Relaxed point defects in NaHf4N5 (Immm)

Each is one defect in a periodic cell, named by the atoms that it adds and removes. Nearby atoms may have rearranged, and its site needn't be the most stable one. Unless it was free, the lattice is the bulk crystal's, which may come from another functional.

One Hf vacancy (Hf23N30Na6), relaxed in r2SCAN:
59
Lattice="-3.2056 -8.9844 0 -9.6167 0 0 4.8084 -2.2461 -8.1263" pbc="T T T"
Na -4.822 -6.737 -8.084
Na -1.599 -6.738 -8.103
Na 1.611 -6.744 -8.101
N -4.807 -4.473 -8.088
Na -4.809 -2.246 -8.081
Hf -6.449 -9.111 -6.553
Hf 0.033 -9.108 -6.556
Hf -3.204 -9.018 -6.597
Hf -0.003 -4.46 -6.589
Hf -6.371 -4.365 -6.527
Hf -3.242 -4.367 -6.524
N -3.1 -2.248 -6.384
N 3.099 -2.236 -6.384
N -3.206 -6.778 -6.279
N -6.411 -6.741 -6.281
N -0.002 -6.707 -6.282
N 0 -2.243 -6.284
N -4.815 -9.011 -4.904
N -1.595 -8.985 -4.907
N -8.02 -8.877 -4.899
Hf -4.82 -6.775 -4.918
Hf -8.004 -6.71 -4.925
Hf -1.603 -6.741 -4.908
N -4.804 -4.601 -4.881
N -1.607 -4.494 -4.896
N 1.605 -4.467 -4.894
Hf -1.655 -2.249 -4.899
Hf 1.654 -2.24 -4.9
Hf -9.587 -9.055 -3.286
Hf -6.445 -9.067 -3.287
Hf -6.377 -4.415 -3.286
Hf -3.234 -4.431 -3.281
Hf -3.204 -9.015 -3.215
N -9.615 -6.734 -3.225
N -6.414 -6.738 -3.233
N -3.206 -6.744 -3.224
Hf -0.005 -4.461 -3.22
N -0.001 -2.247 -3.193
N -3.116 -2.253 -3.133
N -6.501 -2.246 -3.135
N -8.013 -9.006 -1.865
N -11.207 -8.974 -1.846
N -4.825 -8.973 -1.845
N -8.001 -4.502 -1.833
N -4.81 -4.48 -1.843
N -1.613 -4.504 -1.829
Hf -8.012 -6.714 -1.565
Hf -4.806 -2.26 -1.567
Hf -4.812 -6.748 -1.547
Hf -1.602 -6.74 -1.534
Hf -1.594 -2.25 -1.495
Hf -8.024 -2.248 -1.495
Na -9.581 -8.987 -0.041
Na -6.448 -8.986 -0.04
N -3.211 -6.759 -0.005
N -9.603 -6.743 -0.02
N -6.421 -6.74 -0.023
N -6.397 -2.246 0
N -3.222 -2.245 0

One N vacancy (Hf24N29Na6), relaxed in r2SCAN:
59
Lattice="-3.2056 -8.9844 0 -9.6167 0 0 4.8084 -2.2461 -8.1263" pbc="T T T"
N -4.824 -8.982 -8.122
N -1.603 -8.985 -8.124
N 1.621 -8.981 -8.12
N 1.603 -4.487 -8.121
Hf -3.214 -8.99 -6.571
Hf 0.014 -8.992 -6.586
Hf -6.413 -8.854 -6.576
Hf -3.204 -4.622 -6.569
Hf -6.401 -4.484 -6.581
Hf -0.015 -4.482 -6.589
N -3.203 -6.752 -6.323
N -6.414 -6.724 -6.321
N 0.001 -6.738 -6.312
N -0.013 -2.249 -6.319
N 3.219 -2.244 -6.318
N -8.025 -8.959 -4.91
N -4.796 -8.968 -4.905
N -1.603 -8.995 -4.908
Hf -8.024 -6.74 -4.871
Hf -4.808 -6.738 -4.854
Hf -1.593 -6.736 -4.872
N -4.823 -4.507 -4.91
N -1.589 -4.516 -4.914
N 1.602 -4.481 -4.915
Hf -1.618 -2.251 -4.858
Hf -4.793 -2.241 -4.857
Hf 1.603 -2.247 -4.893
Hf -9.597 -8.988 -3.26
Hf -6.41 -8.988 -3.262
Hf -3.225 -8.995 -3.253
Hf -6.388 -4.481 -3.255
Hf -3.206 -4.485 -3.264
Hf -0.022 -4.487 -3.262
N -9.616 -6.737 -3.215
N -6.421 -6.737 -3.218
N -3.196 -6.739 -3.221
N -6.414 -2.244 -3.238
N -3.205 -2.245 -3.211
N 0.002 -2.246 -3.237
N -11.223 -8.985 -1.825
N -8.008 -8.973 -1.814
N -4.811 -8.982 -1.809
N -8.011 -4.491 -1.832
N -4.803 -4.493 -1.81
N -1.611 -4.499 -1.814
Hf -4.812 -6.739 -1.558
Hf -1.604 -6.737 -1.551
Hf -4.794 -2.246 -1.577
Hf -1.62 -2.242 -1.574
Hf -8.009 -6.735 -1.549
Hf -8.012 -2.25 -1.546
Na -9.618 -8.984 -0.004
Na -6.412 -8.983 -0.006
Na -9.619 -4.49 -0.026
Na -6.394 -4.501 -0.013
Na -3.219 -4.481 -0.015
N -9.594 -2.248 0
N -6.434 -2.25 -0.003
Na 0.002 0 -0.004
